Relaxed structures from a DFT study of interstitial H at the metastable form of the coincidence interface of RuAl(110) with O-terminated α-quartz SiO2(0001)

They can include metastable forms and reference structures, such as a clean host or a free molecule. Learned potentials proposed many of the starting structures, and made any amorphous part.

A periodic cell (Al66HO72Ru66Si30), relaxed in r2SCAN with the first 38 atoms held:
235
Lattice="0 8.4365 0 -14.9137 0 0 -0.3775 -0.368 24.6038" pbc="T T T"
Si -12.149 1.539 21.187
Si -7.109 1.477 21.15
Si -4.589 5.694 21.161
Si -9.642 5.775 21.164
Si -2.191 1.655 21.312
Si -14.53 5.957 21.252
O -5.841 2.028 22.003
O -3.254 6.054 22.018
O -13.243 0.809 22.143
O -10.845 1.827 22.109
O -10.687 4.999 22.146
O -5.65 5.104 22.238
O -13.221 6.101 22.187
O -8.434 6.204 22.179
O -8.008 0.705 22.294
O -0.905 1.721 22.322
O -3.345 1.263 22.426
O -0.666 5.483 22.448
Al -5.066 1.272 23.49
Al -14.29 1.354 23.508
Al -2.251 5.518 23.451
Ru -9.938 3.483 23.61
Ru -6.444 3.463 23.625
Al -11.145 5.762 23.739
Ru -9.379 7.643 23.668
Ru -12.75 7.711 23.694
Ru -3.587 7.673 23.72
Al -10.987 1.09 23.755
Al -8.199 1.656 23.828
Ru -0.695 3.489 23.822
Al -8.128 5.328 23.751
Al -14.022 5.457 23.793
Ru -6.732 7.784 23.785
Al -2.129 1.328 23.922
Ru -3.637 3.45 23.909
Al -5.231 5.747 23.873
Ru -0.716 7.587 23.914
Ru -12.616 3.34 23.998
Ru -6.241 1.719 1.111
Ru -12.247 1.82 1.058
Ru -3.239 5.912 1.12
Ru -9.242 5.962 1.143
Ru -9.26 1.732 1.188
Ru -0.244 1.707 1.207
Ru -3.334 1.762 1.193
Al -7.762 3.846 1.17
Ru -12.217 5.93 1.181
Ru -6.298 5.968 1.186
Ru -0.345 6.011 1.151
Al -10.741 8.055 1.16
Al -4.753 8.058 1.206
Al -1.741 3.821 1.3
Al -13.817 3.898 1.33
Al -10.635 3.879 1.317
Al -4.844 3.869 1.259
Al -13.656 8.065 1.264
Al -7.778 8.07 1.262
Al -1.856 8.109 1.283
Al -13.692 1.735 3.326
Al -10.766 1.749 3.303
Al -7.73 1.722 3.296
Al -4.812 1.748 3.311
Al -1.792 1.731 3.307
Ru -9.219 3.832 3.347
Ru -3.284 3.835 3.327
Ru -12.231 3.854 3.341
Ru -6.296 3.862 3.312
Al -10.72 5.95 3.3
Al -4.745 5.95 3.276
Al -13.734 5.963 3.306
Al -7.788 5.976 3.307
Al -1.807 5.96 3.317
Ru -12.214 8.061 3.306
Ru -9.27 8.08 3.307
Ru -6.256 8.057 3.317
Ru -3.297 8.072 3.319
Ru -0.294 8.065 3.328
Ru -0.309 3.843 3.381
Ru -12.237 1.727 5.445
Ru -3.298 1.739 5.418
Ru -0.297 1.737 5.426
Ru -9.255 1.754 5.434
Ru -6.254 1.753 5.447
Al -10.773 3.842 5.443
Al -4.765 3.855 5.398
Ru -9.261 5.939 5.434
Ru -0.314 5.949 5.422
Ru -12.232 5.954 5.418
Ru -6.252 5.958 5.397
Ru -3.277 5.961 5.426
Al -13.725 8.058 5.436
Al -10.752 8.064 5.415
Al -7.774 8.07 5.402
Al -4.75 8.067 5.413
Al -1.796 8.068 5.424
Al -13.698 3.843 5.469
Al -7.744 3.85 5.454
Al -1.812 3.843 5.469
Al -10.776 1.739 7.546
Al -7.744 1.734 7.523
Al -1.808 1.75 7.489
Ru -0.282 3.835 7.547
Ru -3.329 3.854 7.542
Al -10.758 5.943 7.528
Al -13.752 5.952 7.487
Al -7.725 5.975 7.459
Al -4.768 5.974 7.51
Ru -9.302 8.058 7.514
Ru -6.216 8.095 7.472
Ru -3.258 8.062 7.54
Ru -0.33 8.059 7.541
Al -13.741 1.727 7.558
Al -4.74 1.737 7.61
Ru -12.229 3.847 7.629
Ru -9.235 3.84 7.575
Ru -6.24 3.838 7.565
Al -1.777 5.947 7.578
Ru -12.246 8.048 7.554
Al -7.761 8.087 9.345
Al -1.792 3.951 9.488
Al -13.76 8.076 9.538
Ru -7.742 3.92 9.622
Ru -6.296 6.013 9.609
Al -4.71 8.09 9.614
Ru -9.3 1.685 9.677
Al -13.792 3.762 9.702
Al -10.595 3.813 9.688
Al -4.825 3.851 9.706
Ru -12.327 5.899 9.729
Ru -3.354 5.947 9.729
Ru -9.2 5.987 9.701
Al -10.884 8.04 9.669
Al -1.799 7.976 9.66
Ru -12.273 1.721 9.801
Ru -6.277 1.721 9.793
Ru -0.428 1.724 9.778
Ru -3.164 1.771 9.784
Ru -0.205 5.94 9.82
H -3.729 6.072 11.341
Ru -6.863 8.239 11.545
Ru -10.698 5.838 11.557
Ru -9.168 8.014 11.58
Al -7.829 2.482 11.667
Ru -12.042 3.733 11.698
Al -1.915 5.725 11.73
Al -13.866 1.27 11.845
Al -4.653 1.626 11.797
Ru -10.754 1.745 11.803
Al -1.283 2.701 11.842
Al -7.221 5.656 11.873
Al -13.481 6.37 12.097
O -2.149 4.073 12.704
O -4.969 0.159 12.773
O -7.367 4.149 12.795
O -14.352 8.116 12.777
O -4.445 2.808 13.05
O -13.499 4.733 12.957
O -10.285 0.266 13.113
O -8.965 2.395 13.086
O -14.772 2.456 13.083
O -11.997 6.738 13.102
O -1.678 6.741 13.107
O -6.663 6.725 13.22
Si -3.37 3.691 13.797
Si -0.702 7.759 13.823
Si -13.964 3.586 14.001
Si -8.354 3.587 13.982
Si -5.817 7.897 13.968
Si -11.202 7.759 14.057
O -1.569 0.584 14.379
O -4.071 4.988 14.432
O -9.436 4.646 14.534
O -6.836 0.528 14.643
O -12.245 0.273 14.841
O -12.785 2.84 14.849
O -2.619 2.9 14.988
O -14.898 4.386 15.046
O -14.901 7.07 15.105
O -10.213 7.052 15.127
O -7.456 3.053 15.21
O -4.886 7.334 15.156
Si -2.008 1.554 15.608
Si -12.213 1.603 15.749
Si -4.399 5.905 15.718
Si -7.011 1.62 15.813
Si -9.568 5.718 15.753
Si -14.561 5.723 15.904
O -10.701 1.862 16.276
O -12.997 5.782 16.298
O -0.687 1.926 16.45
O -8.098 5.96 16.371
O -3.035 6.123 16.549
O -3.097 0.93 16.631
O -5.606 1.824 16.573
O -5.553 5.275 16.674
O -8.179 1.128 16.809
O -10.542 5.171 16.926
O -13.143 1.32 17.038
O -0.518 5.618 17.246
Si -9.638 1.415 17.431
Si -6.971 5.487 17.441
Si -4.429 1.233 17.501
Si -12.006 5.479 17.539
Si -14.626 1.477 17.645
Si -2.049 5.665 17.73
O -4.885 -0.152 18.182
O -10.073 0.035 18.151
O -7.406 4.111 18.183
O -2.456 4.199 18.244
O -15.163 0.091 18.276
O -12.536 4.182 18.339
O -9.553 2.615 18.509
O -6.861 6.641 18.567
O -11.985 6.738 18.552
O -4.165 2.3 18.69
O -14.598 2.597 18.808
O -2.102 6.73 18.944
Si -8.492 3.57 19.268
Si -5.916 7.724 19.293
Si -11.034 7.828 19.28
Si -3.407 3.543 19.361
Si -13.557 3.643 19.466
Si -1.119 7.888 19.475
O -6.789 0.485 19.917
O -11.91 0.587 19.906
O -4.421 4.647 19.935
O -9.243 4.831 19.921
O -14.421 4.85 20.099
O -2.063 0.556 20.163
O -7.818 2.755 20.476
O -10.222 7.125 20.481
O -5.104 7.072 20.511
O -2.501 3.065 20.621
O -15.023 7.334 20.601
O -12.734 2.947 20.654

A periodic cell (Al66HO72Ru66Si30), relaxed in r2SCAN with the first 38 atoms held:
235
Lattice="0 8.4365 0 -14.9137 0 0 -0.3775 -0.368 24.6038" pbc="T T T"
Si -12.149 1.539 21.187
Si -7.109 1.477 21.15
Si -4.589 5.694 21.161
Si -9.642 5.775 21.164
Si -2.191 1.655 21.312
Si -14.53 5.957 21.252
O -5.841 2.028 22.003
O -3.254 6.054 22.018
O -13.243 0.809 22.143
O -10.845 1.827 22.109
O -10.687 4.999 22.146
O -5.65 5.104 22.238
O -13.221 6.101 22.187
O -8.434 6.204 22.179
O -8.008 0.705 22.294
O -0.905 1.721 22.322
O -3.345 1.263 22.426
O -0.666 5.483 22.448
Al -5.066 1.272 23.49
Al -14.29 1.354 23.508
Al -2.251 5.518 23.451
Ru -9.938 3.483 23.61
Ru -6.444 3.463 23.625
Al -11.145 5.762 23.739
Ru -9.379 7.643 23.668
Ru -12.75 7.711 23.694
Ru -3.587 7.673 23.72
Al -10.987 1.09 23.755
Al -8.199 1.656 23.828
Ru -0.695 3.489 23.822
Al -8.128 5.328 23.751
Al -14.022 5.457 23.793
Ru -6.732 7.784 23.785
Al -2.129 1.328 23.922
Ru -3.637 3.45 23.909
Al -5.231 5.747 23.873
Ru -0.716 7.587 23.914
Ru -12.616 3.34 23.998
Ru -6.238 1.72 1.112
Ru -12.245 1.82 1.059
Ru -3.237 5.912 1.119
Ru -9.241 5.962 1.143
Ru -9.257 1.732 1.189
Ru -0.243 1.707 1.207
Ru -3.334 1.763 1.194
Al -7.759 3.846 1.171
Ru -12.215 5.93 1.182
Ru -6.296 5.968 1.187
Ru -0.342 6.011 1.151
Al -10.738 8.055 1.16
Al -4.751 8.057 1.207
Al -1.74 3.821 1.302
Al -13.815 3.897 1.33
Al -10.632 3.879 1.317
Al -4.841 3.87 1.261
Al -13.653 8.065 1.264
Al -7.776 8.071 1.263
Al -1.854 8.109 1.284
Al -13.685 1.735 3.324
Al -10.761 1.748 3.303
Al -7.726 1.721 3.298
Al -4.805 1.747 3.318
Al -1.793 1.731 3.308
Ru -9.214 3.831 3.347
Ru -3.282 3.839 3.33
Ru -12.226 3.854 3.341
Ru -6.291 3.86 3.316
Al -10.714 5.949 3.304
Al -13.731 5.963 3.307
Al -7.787 5.976 3.305
Al -4.742 5.95 3.274
Al -1.797 5.96 3.316
Ru -12.208 8.06 3.307
Ru -9.267 8.079 3.309
Ru -6.251 8.058 3.318
Ru -3.293 8.069 3.321
Ru -0.289 8.067 3.328
Ru -0.303 3.841 3.381
Ru -12.23 1.727 5.444
Ru -3.288 1.741 5.425
Ru -0.289 1.737 5.425
Ru -9.251 1.754 5.436
Al -10.767 3.842 5.443
Al -4.764 3.852 5.408
Ru -9.25 5.937 5.44
Ru -0.305 5.95 5.424
Ru -12.226 5.953 5.419
Ru -6.252 5.957 5.391
Ru -3.268 5.958 5.424
Al -13.718 8.057 5.435
Al -10.743 8.062 5.418
Al -7.767 8.07 5.404
Al -4.746 8.07 5.417
Al -1.789 8.069 5.424
Ru -6.253 1.752 5.451
Al -13.691 3.844 5.469
Al -7.737 3.848 5.458
Al -1.801 3.843 5.467
Al -10.768 1.736 7.547
Al -7.735 1.731 7.522
Al -1.796 1.749 7.492
Ru -3.312 3.847 7.546
Ru -0.275 3.836 7.547
Al -10.749 5.944 7.527
Al -13.741 5.951 7.493
Al -7.703 5.972 7.474
Al -4.761 5.971 7.472
Ru -9.287 8.055 7.518
Ru -6.21 8.086 7.482
Ru -3.246 8.069 7.543
Ru -0.321 8.059 7.541
Al -13.732 1.728 7.555
Al -4.74 1.741 7.602
Ru -12.22 3.846 7.628
Ru -9.227 3.84 7.579
Ru -6.24 3.846 7.582
Al -1.776 5.949 7.576
Ru -12.238 8.047 7.554
Al -7.745 8.064 9.351
Al -1.784 3.951 9.491
Al -13.747 8.067 9.538
Ru -7.761 3.92 9.634
Al -4.705 8.148 9.59
Ru -9.281 1.69 9.673
Al -13.782 3.77 9.702
Al -10.592 3.808 9.692
Al -4.792 3.793 9.672
Ru -12.295 5.894 9.726
Ru -9.171 5.973 9.708
Ru -6.172 6.019 9.707
Ru -3.361 5.958 9.707
Al -10.865 8.038 9.66
Al -1.782 7.977 9.665
Ru -12.268 1.717 9.802
Ru -6.281 1.732 9.798
Ru -0.407 1.725 9.769
Ru -3.148 1.768 9.803
Ru -0.207 5.942 9.816
H -4.776 5.681 10.782
Ru -6.878 -0.153 11.545
Ru -10.69 5.833 11.576
Ru -9.177 8.02 11.586
Al -7.847 2.482 11.685
Ru -12.042 3.737 11.703
Al -1.872 5.718 11.711
Al -13.885 1.271 11.843
Al -4.645 1.621 11.809
Ru -10.757 1.744 11.796
Al -1.326 2.678 11.831
Al -7.356 5.711 11.882
Al -13.497 6.361 12.076
O -2.171 4.08 12.691
O -4.973 0.146 12.77
O -7.411 4.176 12.781
O -14.379 8.119 12.769
O -13.512 4.726 12.944
O -10.307 0.267 13.108
O -8.976 2.393 13.109
O -14.799 2.456 13.073
O -4.46 2.807 13.062
O -12.02 6.74 13.094
O -1.719 6.751 13.09
O -6.716 6.753 13.224
Si -3.383 3.701 13.796
Si -0.731 7.761 13.81
Si -13.987 3.584 13.989
Si -8.371 3.602 13.986
Si -5.841 7.906 13.967
Si -11.225 7.76 14.052
O -1.592 0.588 14.373
O -4.086 4.997 14.429
O -9.458 4.655 14.538
O -6.833 0.562 14.639
O -12.267 0.276 14.833
O -12.809 2.839 14.841
O -2.621 2.914 14.983
O -14.914 4.389 15.035
O -14.933 7.066 15.089
O -10.237 7.058 15.126
O -7.458 3.083 15.209
O -4.917 7.335 15.157
Si -2.026 1.56 15.602
Si -12.234 1.605 15.743
Si -4.421 5.91 15.717
Si -7.022 1.645 15.813
Si -9.588 5.727 15.756
Si -14.582 5.725 15.895
O -10.725 1.867 16.275
O -13.02 5.795 16.296
O -8.12 5.97 16.378
O -0.707 1.926 16.451
O -3.122 0.939 16.618
O -5.627 1.844 16.593
O -3.059 6.129 16.551
O -5.574 5.274 16.671
O -8.201 1.144 16.793
O -10.564 5.176 16.925
O -13.163 1.318 17.032
O -0.539 5.618 17.236
Si -9.657 1.418 17.426
Si -6.989 5.487 17.44
Si -4.446 1.237 17.503
Si -12.029 5.484 17.537
Si -14.644 1.475 17.644
Si -2.068 5.666 17.726
O -10.086 0.032 18.14
O -4.9 -0.154 18.173
O -7.424 4.108 18.175
O -2.472 4.197 18.236
O -15.179 0.086 18.271
O -12.559 4.182 18.327
O -9.568 2.61 18.513
O -6.871 6.636 18.572
O -11.999 6.737 18.558
O -4.167 2.29 18.702
O -14.61 2.59 18.812
O -2.112 6.725 18.946
Si -8.502 3.564 19.267
Si -5.922 7.72 19.291
Si -11.039 7.826 19.277
Si -3.411 3.54 19.363
Si -13.567 3.639 19.464
Si -1.127 7.883 19.475
O -6.791 0.482 19.92
O -11.91 0.585 19.908
O -4.424 4.643 19.939
O -9.248 4.826 19.924
O -14.426 4.846 20.102
O -2.067 0.552 20.167
O -7.819 2.752 20.471
O -10.22 7.124 20.474
O -5.102 7.07 20.506
O -12.734 2.945 20.647
O -2.497 3.065 20.619
O -15.025 7.331 20.597

A periodic cell (Al66HO72Ru66Si30), relaxed in r2SCAN with the first 38 atoms held:
235
Lattice="0 8.4365 0 -14.9137 0 0 -0.3775 -0.368 24.6038" pbc="T T T"
Si -12.149 1.539 21.187
Si -7.109 1.477 21.15
Si -4.589 5.694 21.161
Si -9.642 5.775 21.164
Si -2.191 1.655 21.312
Si -14.53 5.957 21.252
O -5.841 2.028 22.003
O -3.254 6.054 22.018
O -13.243 0.809 22.143
O -10.845 1.827 22.109
O -10.687 4.999 22.146
O -5.65 5.104 22.238
O -13.221 6.101 22.187
O -8.434 6.204 22.179
O -8.008 0.705 22.294
O -0.905 1.721 22.322
O -3.345 1.263 22.426
O -0.666 5.483 22.448
Al -5.066 1.272 23.49
Al -14.29 1.354 23.508
Al -2.251 5.518 23.451
Ru -9.938 3.483 23.61
Ru -6.444 3.463 23.625
Al -11.145 5.762 23.739
Ru -9.379 7.643 23.668
Ru -12.75 7.711 23.694
Ru -3.587 7.673 23.72
Al -10.987 1.09 23.755
Al -8.199 1.656 23.828
Ru -0.695 3.489 23.822
Al -8.128 5.328 23.751
Al -14.022 5.457 23.793
Ru -6.732 7.784 23.785
Al -2.129 1.328 23.922
Ru -3.637 3.45 23.909
Al -5.231 5.747 23.873
Ru -0.716 7.587 23.914
Ru -12.616 3.34 23.998
Ru -6.237 1.72 1.114
Ru -12.247 1.821 1.06
Ru -3.24 5.913 1.119
Ru -9.241 5.963 1.141
Ru -9.258 1.732 1.187
Ru -0.245 1.707 1.209
Ru -3.333 1.763 1.196
Al -7.76 3.846 1.17
Ru -12.215 5.931 1.182
Ru -6.296 5.969 1.186
Ru -0.34 6.011 1.151
Al -10.739 8.055 1.159
Al -4.751 8.059 1.206
Al -1.742 3.823 1.302
Al -13.815 3.898 1.33
Al -10.633 3.879 1.316
Al -4.841 3.869 1.26
Al -13.655 8.066 1.265
Al -7.776 8.072 1.262
Al -1.855 8.108 1.286
Al -13.696 1.737 3.334
Al -10.759 1.749 3.299
Al -7.729 1.722 3.296
Al -4.795 1.749 3.327
Al -1.796 1.734 3.315
Ru -9.214 3.834 3.345
Ru -3.284 3.843 3.33
Ru -12.228 3.854 3.34
Ru -6.291 3.858 3.314
Al -13.733 5.964 3.307
Al -10.718 5.95 3.301
Al -7.787 5.978 3.299
Al -4.744 5.952 3.273
Al -1.795 5.961 3.305
Ru -12.211 8.064 3.307
Ru -9.268 8.079 3.306
Ru -6.25 8.063 3.317
Ru -3.294 8.07 3.323
Ru -0.293 8.069 3.331
Ru -0.305 3.843 3.38
Ru -12.226 1.729 5.437
Ru -3.281 1.744 5.449
Ru -0.306 1.743 5.442
Ru -9.25 1.755 5.434
Ru -6.254 1.755 5.45
Al -10.765 3.846 5.441
Al -4.762 3.854 5.409
Ru -9.25 5.939 5.433
Ru -12.229 5.957 5.415
Ru -6.254 5.958 5.38
Ru -3.26 5.963 5.417
Ru -0.318 5.954 5.422
Al -13.723 8.063 5.434
Al -10.741 8.063 5.417
Al -7.768 8.073 5.401
Al -4.744 8.075 5.417
Al -1.796 8.077 5.434
Al -13.692 3.846 5.463
Al -7.738 3.849 5.457
Al -1.81 3.842 5.471
Al -4.755 5.972 7.439
Al -13.72 1.736 7.533
Al -10.765 1.741 7.542
Al -7.737 1.732 7.525
Ru -0.281 3.85 7.536
Al -10.743 5.945 7.519
Al -13.75 5.959 7.484
Al -7.703 5.972 7.464
Ru -12.234 8.047 7.548
Ru -9.285 8.053 7.518
Ru -6.213 8.087 7.476
Ru -0.325 8.067 7.538
Al -4.753 1.747 7.611
Al -1.803 1.755 7.581
Ru -9.223 3.84 7.577
Ru -6.243 3.844 7.582
Ru -3.318 3.843 7.557
Ru -12.218 3.856 7.621
Al -1.793 5.96 7.6
Ru -3.257 8.083 7.56
Al -7.736 8.07 9.356
Al -1.784 3.93 9.483
Al -13.736 8.062 9.531
Ru -7.758 3.958 9.644
Ru -6.131 6.016 9.636
Al -4.729 8.151 9.615
Ru -9.279 1.686 9.668
Ru -0.29 1.726 9.748
Al -13.777 3.795 9.691
Al -10.585 3.807 9.694
Al -4.83 3.806 9.716
Ru -12.296 5.901 9.715
Ru -9.183 5.98 9.702
Ru -3.405 5.958 9.691
Al -10.867 8.05 9.658
Al -1.788 8.018 9.659
Ru -12.258 1.731 9.784
Ru -6.298 1.723 9.802
Ru -0.213 5.954 9.814
Ru -3.204 1.777 9.918
H -2.902 1.42 11.534
Ru -10.715 5.845 11.553
Ru -9.167 8.017 11.569
Ru -6.859 8.2 11.563
Al -7.854 2.469 11.664
Ru -12.058 3.728 11.692
Al -1.872 5.697 11.694
Ru -10.775 1.735 11.785
Al -1.294 2.661 11.785
Al -13.898 1.248 11.862
Al -4.783 1.672 11.863
Al -6.982 5.594 11.894
Al -13.503 6.351 12.084
O -2.182 4.043 12.659
O -5.002 0.182 12.822
O -7.344 4.121 12.794
O -14.382 8.088 12.783
O -13.522 4.714 12.947
O -10.301 0.261 13.096
O -14.807 2.434 13.093
O -8.988 2.409 13.082
O -4.542 2.874 13.088
O -12.018 6.733 13.096
O -1.723 6.722 13.082
O -6.647 6.698 13.268
Si -3.391 3.704 13.785
Si -0.743 7.732 13.815
Si -13.993 3.57 13.995
Si -8.356 3.592 13.976
Si -11.219 7.758 14.046
Si -5.836 7.899 14.01
O -1.608 0.56 14.367
O -4.033 5.026 14.437
O -9.426 4.669 14.513
O -6.879 0.508 14.677
O -12.259 0.274 14.83
O -12.804 2.836 14.843
O -2.635 2.887 14.955
O -14.917 4.377 15.044
O -14.953 7.048 15.103
O -10.225 7.059 15.117
O -7.477 3.051 15.213
O -4.89 7.352 15.193
Si -2.028 1.546 15.59
Si -12.23 1.601 15.743
Si -9.574 5.727 15.742
Si -4.397 5.916 15.733
Si -7.033 1.623 15.829
Si -14.581 5.711 15.903
O -10.72 1.864 16.278
O -13.015 5.79 16.289
O -0.702 1.914 16.43
O -8.11 5.968 16.376
O -3.114 0.939 16.626
O -5.623 1.827 16.578
O -3.044 6.135 16.579
O -5.564 5.267 16.663
O -8.196 1.144 16.834
O -10.558 5.168 16.904
O -13.162 1.312 17.03
O -0.524 5.603 17.255
Si -9.663 1.421 17.441
Si -6.979 5.483 17.437
Si -4.443 1.234 17.501
Si -12.019 5.477 17.526
Si -14.645 1.474 17.634
Si -2.052 5.658 17.745
O -10.091 0.034 18.149
O -4.894 -0.154 18.179
O -7.422 4.104 18.171
O -2.465 4.188 18.242
O -15.182 0.09 18.269
O -12.553 4.178 18.321
O -9.58 2.619 18.522
O -6.86 6.63 18.57
O -11.99 6.728 18.55
O -4.178 2.295 18.697
O -14.612 2.597 18.796
O -2.096 6.713 18.967
Si -8.501 3.567 19.266
Si -5.92 7.719 19.293
Si -11.044 7.821 19.28
Si -3.415 3.537 19.363
Si -13.567 3.639 19.456
Si -1.12 7.885 19.48
O -6.792 0.479 19.921
O -11.918 0.578 19.911
O -4.425 4.646 19.936
O -9.241 4.832 19.922
O -14.422 4.847 20.1
O -2.065 0.552 20.167
O -7.818 2.751 20.468
O -10.225 7.123 20.478
O -5.102 7.071 20.51
O -12.736 2.941 20.639
O -2.505 3.063 20.62
O -15.014 7.338 20.601

A periodic cell (Al66HO72Ru66Si30), relaxed in r2SCAN with the first 38 atoms held:
235
Lattice="0 8.4365 0 -14.9137 0 0 -0.3775 -0.368 24.6038" pbc="T T T"
Si -12.149 1.539 21.187
Si -7.109 1.477 21.15
Si -4.589 5.694 21.161
Si -9.642 5.775 21.164
Si -2.191 1.655 21.312
Si -14.53 5.957 21.252
O -5.841 2.028 22.003
O -3.254 6.054 22.018
O -13.243 0.809 22.143
O -10.845 1.827 22.109
O -10.687 4.999 22.146
O -5.65 5.104 22.238
O -13.221 6.101 22.187
O -8.434 6.204 22.179
O -8.008 0.705 22.294
O -0.905 1.721 22.322
O -3.345 1.263 22.426
O -0.666 5.483 22.448
Al -5.066 1.272 23.49
Al -14.29 1.354 23.508
Al -2.251 5.518 23.451
Ru -9.938 3.483 23.61
Ru -6.444 3.463 23.625
Al -11.145 5.762 23.739
Ru -9.379 7.643 23.668
Ru -12.75 7.711 23.694
Ru -3.587 7.673 23.72
Al -10.987 1.09 23.755
Al -8.199 1.656 23.828
Ru -0.695 3.489 23.822
Al -8.128 5.328 23.751
Al -14.022 5.457 23.793
Ru -6.732 7.784 23.785
Al -2.129 1.328 23.922
Ru -3.637 3.45 23.909
Al -5.231 5.747 23.873
Ru -0.716 7.587 23.914
Ru -12.616 3.34 23.998
Ru -6.24 1.719 1.112
Ru -12.248 1.82 1.061
Ru -3.238 5.912 1.12
Ru -9.246 5.961 1.143
Ru -9.26 1.731 1.189
Ru -0.246 1.706 1.209
Ru -3.335 1.762 1.194
Al -7.764 3.846 1.17
Ru -12.218 5.929 1.185
Ru -6.298 5.968 1.185
Ru -0.342 6.011 1.152
Al -10.743 8.055 1.161
Al -4.753 8.057 1.206
Al -1.742 3.821 1.301
Al -13.817 3.897 1.332
Al -10.637 3.878 1.318
Al -4.844 3.868 1.259
Al -13.656 8.065 1.267
Al -7.78 8.07 1.262
Al -1.855 8.108 1.286
Al -13.689 1.734 3.326
Al -10.767 1.747 3.303
Al -7.735 1.719 3.297
Al -4.807 1.746 3.318
Al -1.797 1.731 3.311
Ru -9.221 3.831 3.348
Ru -3.285 3.839 3.329
Ru -12.232 3.854 3.346
Ru -6.298 3.858 3.312
Al -10.724 5.948 3.31
Al -4.748 5.949 3.269
Al -13.738 5.961 3.313
Al -7.797 5.976 3.297
Al -1.789 5.959 3.315
Ru -12.215 8.058 3.311
Ru -9.274 8.078 3.308
Ru -6.256 8.058 3.316
Ru -3.296 8.068 3.323
Ru -0.293 8.07 3.334
Ru -0.308 3.838 3.383
Ru -12.239 1.724 5.445
Ru -3.293 1.739 5.429
Ru -0.295 1.736 5.43
Ru -9.259 1.752 5.435
Ru -6.262 1.751 5.449
Al -10.773 3.841 5.448
Al -4.772 3.85 5.4
Ru -9.258 5.937 5.44
Ru -0.307 5.947 5.441
Ru -12.24 5.952 5.432
Ru -6.269 5.954 5.374
Ru -3.267 5.957 5.407
Al -13.73 8.054 5.447
Al -10.751 8.06 5.419
Al -7.776 8.071 5.402
Al -4.756 8.07 5.412
Al -1.791 8.069 5.433
Al -13.703 3.844 5.477
Al -7.747 3.844 5.458
Al -1.806 3.841 5.473
Al -4.772 5.968 7.408
Al -10.772 1.737 7.548
Al -7.741 1.729 7.523
Al -1.805 1.742 7.499
Ru -3.334 3.845 7.544
Al -13.737 5.946 7.549
Al -10.755 5.939 7.532
Al -7.714 5.968 7.473
Ru -9.295 8.052 7.518
Ru -6.221 8.08 7.477
Ru -3.267 8.068 7.543
Al -13.749 1.721 7.562
Al -4.755 1.739 7.601
Ru -12.232 3.837 7.626
Ru -9.226 3.838 7.58
Ru -6.248 3.844 7.581
Ru -0.289 3.842 7.561
Al -1.812 5.948 7.585
Ru -12.243 8.05 7.555
Ru -0.333 8.033 7.563
Al -7.749 8.053 9.351
Al -1.824 3.943 9.484
Al -13.74 8.04 9.545
Ru -7.75 3.957 9.646
Ru -6.112 6.014 9.632
Al -4.717 8.167 9.611
Ru -9.275 1.686 9.67
Al -13.778 3.797 9.7
Al -10.596 3.798 9.679
Al -4.825 3.778 9.723
Ru -9.197 5.973 9.732
Ru -3.461 5.951 9.684
Al -10.864 8.049 9.666
Al -1.832 7.979 9.665
Ru -12.279 1.718 9.804
Ru -6.298 1.717 9.79
Ru -0.411 1.725 9.774
Ru -3.162 1.775 9.81
Ru -12.231 5.904 9.761
Ru -0.275 5.944 9.864
H -0.18 5.484 11.451
Ru -6.85 8.25 11.538
Ru -9.15 8.03 11.582
Al -7.834 2.477 11.677
Ru -12.009 3.755 11.714
Al -2.053 5.739 11.717
Ru -10.625 5.797 11.651
Al -13.891 1.267 11.831
Al -4.649 1.617 11.817
Ru -10.76 1.74 11.782
Al -1.356 2.652 11.828
Al -7.118 5.649 11.873
Al -13.394 6.385 12.074
O -2.198 4.08 12.679
O -14.369 8.076 12.743
O -4.954 0.144 12.783
O -7.331 4.147 12.793
O -13.466 4.737 12.948
O -10.279 0.284 13.111
O -8.976 2.432 13.089
O -14.786 2.465 13.056
O -4.482 2.799 13.079
O -11.959 6.734 13.138
O -1.782 6.786 13.066
O -6.677 6.731 13.245
Si -3.397 3.692 13.799
Si -0.742 7.746 13.782
Si -13.965 3.586 13.975
Si -8.342 3.617 13.976
Si -5.822 7.907 13.977
Si -11.179 7.782 14.073
O -1.561 0.599 14.356
O -4.088 4.997 14.431
O -9.411 4.703 14.506
O -6.833 0.554 14.638
O -12.247 0.281 14.838
O -12.791 2.841 14.832
O -2.614 2.909 14.974
O -14.904 4.379 15.019
O -14.951 7.041 15.059
O -7.468 3.076 15.218
O -10.186 7.098 15.153
O -4.902 7.342 15.174
Si -2.011 1.557 15.592
Si -12.219 1.614 15.744
Si -4.409 5.911 15.723
Si -7.017 1.639 15.813
Si -9.56 5.742 15.752
Si -14.577 5.716 15.879
O -10.709 1.873 16.275
O -13.015 5.799 16.28
O -0.698 1.927 16.447
O -8.099 5.965 16.394
O -3.04 6.125 16.545
O -3.109 0.934 16.606
O -5.614 1.839 16.579
O -5.554 5.271 16.682
O -8.186 1.137 16.802
O -10.558 5.172 16.894
O -13.152 1.331 17.031
O -0.525 5.612 17.227
Si -9.644 1.422 17.428
Si -4.432 1.237 17.493
Si -12.018 5.487 17.517
Si -6.968 5.484 17.454
Si -14.634 1.482 17.641
Si -2.051 5.666 17.723
O -10.076 0.042 18.149
O -4.886 -0.149 18.175
O -7.402 4.106 18.191
O -2.458 4.202 18.242
O -15.164 0.094 18.273
O -12.55 4.19 18.319
O -9.558 2.621 18.508
O -11.984 6.742 18.536
O -6.855 6.637 18.58
O -4.157 2.297 18.686
O -14.604 2.601 18.805
O -2.097 6.73 18.937
Si -8.494 3.568 19.271
Si -5.909 7.726 19.294
Si -11.036 7.828 19.275
Si -3.406 3.543 19.36
Si -13.557 3.646 19.458
Si -1.117 7.889 19.473
O -6.783 0.488 19.918
O -11.913 0.582 19.909
O -4.422 4.645 19.936
O -9.243 4.831 19.922
O -14.418 4.851 20.098
O -2.062 0.554 20.164
O -7.825 2.751 20.478
O -10.224 7.122 20.474
O -5.094 7.076 20.51
O -12.727 2.945 20.64
O -2.5 3.065 20.619
O -15.022 7.334 20.599
